Relaxed structures from a DFT study of one Zn atom on free-standing pristine monolayer 1T-HfS2

They can include metastable forms and reference structures, such as a clean host or a free molecule. Learned potentials proposed many of the starting structures, and made any amorphous part.

A slab (16 Hf, 32 S and 1 Zn atoms), relaxed in r2SCAN+rVV10:
49
Lattice="14.5334 0 0 -7.2667 12.5863 0 0 0 17" pbc="T T F"
S -4.471 12.107 6.549
S 6.284 12.107 6.545
S 8.173 8.829 6.58
S 0.907 2.588 6.687
S 4.589 2.634 6.697
S 8.174 2.622 6.726
S 11.757 2.634 6.697
S 6.371 5.724 6.685
S 9.977 5.725 6.682
S -0.919 5.761 6.686
S 2.733 5.761 6.685
S -2.755 8.924 6.689
S 0.907 8.923 6.692
S 4.57 8.924 6.69
S -0.876 12.1 6.676
S 2.689 12.1 6.678
Hf -6.361 11.023 7.641
Hf 2.793 1.625 8.077
Hf 13.553 1.626 8.074
Hf 0.906 4.728 8.114
Hf 6.352 7.776 8.089
Hf 9.994 7.776 8.088
Hf -0.911 7.871 8.11
Hf 2.721 7.869 8.111
Hf 0.905 11.009 8.144
Hf -2.646 11.054 8.07
Hf 4.457 11.053 8.068
Hf 6.379 1.588 8.19
Hf 9.966 1.588 8.19
Hf -2.727 4.724 8.152
Hf 4.539 4.723 8.154
Hf 8.173 4.693 8.194
S 0.906 0.475 9.492
S -4.582 9.995 9.503
S 6.394 9.995 9.503
S 4.505 0.506 9.57
S 8.173 0.512 9.61
S 11.841 0.506 9.568
S -0.904 3.65 9.571
S 2.716 3.65 9.57
S 6.342 3.677 9.63
S 10.003 3.677 9.628
S -2.735 6.835 9.561
S 0.906 6.82 9.56
S 4.547 6.836 9.561
S 8.173 6.859 9.581
S -0.93 9.971 9.565
S 2.742 9.972 9.566
Zn 8.173 11.01 10.455

A slab (16 Hf, 32 S and 1 Zn atoms), relaxed in r2SCAN+rVV10:
49
Lattice="14.5334 0 0 -7.2667 12.5863 0 0 0 17" pbc="T T F"
S 0.919 2.629 5.841
S 11.796 2.63 5.84
S 4.541 8.903 5.843
S 8.174 8.902 5.843
S -4.531 12.069 5.843
S 2.713 12.068 5.84
S 6.356 12.062 5.821
S 4.539 2.622 5.861
S 8.174 2.623 5.861
S -0.909 5.772 5.851
S 2.728 5.768 5.854
S 6.358 5.771 5.861
S 9.985 5.768 5.854
S -2.725 8.915 5.853
S 0.906 8.914 5.851
S -0.909 12.067 5.854
Hf -0.91 1.578 7.248
Hf 8.174 11.011 7.249
Hf 2.718 1.57 7.302
Hf 6.358 1.577 7.295
Hf 9.994 1.571 7.297
Hf 0.906 4.722 7.284
Hf 4.541 4.718 7.294
Hf 8.172 4.72 7.295
Hf 11.806 4.72 7.282
Hf -4.543 7.869 7.289
Hf -0.911 7.868 7.291
Hf 2.724 7.869 7.286
Hf 6.356 7.871 7.302
Hf -2.727 11.015 7.286
Hf 0.906 11.013 7.283
Hf 4.538 11.014 7.251
S 0.886 0.513 8.711
S 4.538 0.522 8.728
S 8.178 0.522 8.727
S 11.827 0.515 8.709
S -0.91 3.659 8.712
S 2.719 3.671 8.729
S 6.357 3.671 8.733
S 9.996 3.67 8.727
S -2.727 6.817 8.723
S 0.908 6.816 8.723
S 4.539 6.822 8.728
S 8.175 6.822 8.73
S -4.554 9.972 8.714
S -0.909 9.967 8.723
S 2.733 9.971 8.713
S 6.358 9.988 8.712
Zn 6.348 12.072 11.179

A slab (16 Hf, 32 S and 1 Zn atoms), relaxed in r2SCAN+rVV10:
49
Lattice="14.5334 0 0 -7.2667 12.5863 0 0 0 17" pbc="T T F"
S 8.134 2.644 5.848
S 11.771 2.644 5.848
S 0.858 2.652 5.831
S 4.514 2.652 5.831
S -0.95 5.79 5.843
S 2.686 5.792 5.842
S 6.322 5.79 5.843
S 9.953 5.793 5.848
S -2.763 8.924 5.831
S 0.87 8.937 5.842
S 4.502 8.937 5.842
S 8.136 8.924 5.83
S -4.58 12.084 5.808
S -0.935 12.091 5.831
S 2.686 12.087 5.843
S 6.307 12.091 5.831
Hf 2.686 1.597 7.238
Hf -2.762 11.035 7.238
Hf 8.135 11.034 7.237
Hf 6.315 1.593 7.288
Hf 9.953 1.597 7.281
Hf 13.59 1.593 7.288
Hf 0.87 4.742 7.276
Hf 4.503 4.742 7.276
Hf 8.137 4.742 7.281
Hf 11.768 4.742 7.281
Hf -0.948 7.889 7.276
Hf 2.686 7.889 7.279
Hf 6.319 7.889 7.276
Hf 9.953 7.894 7.288
Hf 0.869 11.035 7.277
Hf 4.503 11.036 7.276
S 0.889 0.535 8.697
S 4.483 0.536 8.698
S 8.134 0.545 8.717
S 11.771 0.545 8.717
S -0.945 3.693 8.717
S 2.686 3.68 8.703
S 6.316 3.693 8.717
S 9.953 3.693 8.719
S -2.763 6.843 8.717
S 0.869 6.84 8.713
S 4.503 6.84 8.713
S 8.135 6.843 8.717
S -4.581 10.009 8.697
S -0.959 9.993 8.703
S 2.686 9.988 8.713
S 6.331 9.993 8.703
Zn -4.586 12.083 11.192

A slab (16 Hf and 32 S atoms), relaxed in r2SCAN+rVV10:
48
Lattice="14.5334 0 0 -7.2667 12.5863 0 0 0 17" pbc="T T F"
S 0.905 2.621 7.065
S 4.537 2.622 7.059
S 8.175 2.622 7.06
S 11.808 2.621 7.065
S -0.91 5.769 7.061
S 2.722 5.77 7.06
S 6.356 5.772 7.059
S 9.99 5.77 7.06
S -2.727 8.917 7.061
S 0.907 8.917 7.061
S 4.541 8.918 7.065
S 8.172 8.919 7.065
S -4.546 12.063 7.065
S -0.91 12.062 7.06
S 2.725 12.063 7.065
S 6.356 12.063 7.071
Hf -0.91 1.576 8.504
Hf 2.722 1.574 8.505
Hf 6.356 1.576 8.491
Hf 9.991 1.574 8.505
Hf -2.727 4.721 8.497
Hf 0.906 4.721 8.497
Hf 4.541 4.72 8.491
Hf 8.172 4.72 8.491
Hf -4.544 7.868 8.497
Hf -0.911 7.868 8.494
Hf 2.723 7.868 8.497
Hf 6.356 7.869 8.505
Hf -6.359 11.013 8.504
Hf -2.727 11.014 8.497
Hf 0.907 11.014 8.497
Hf 4.539 11.013 8.503
S 0.908 0.526 9.941
S 4.542 0.526 9.933
S 8.171 0.526 9.933
S 11.805 0.526 9.94
S -0.91 3.675 9.935
S 2.724 3.674 9.933
S 6.356 3.672 9.929
S 9.988 3.674 9.933
S -2.727 6.819 9.932
S 0.906 6.819 9.931
S 4.538 6.817 9.933
S 8.174 6.817 9.933
S -4.541 9.964 9.935
S -0.91 9.965 9.931
S 2.72 9.964 9.935
S 6.356 9.964 9.94
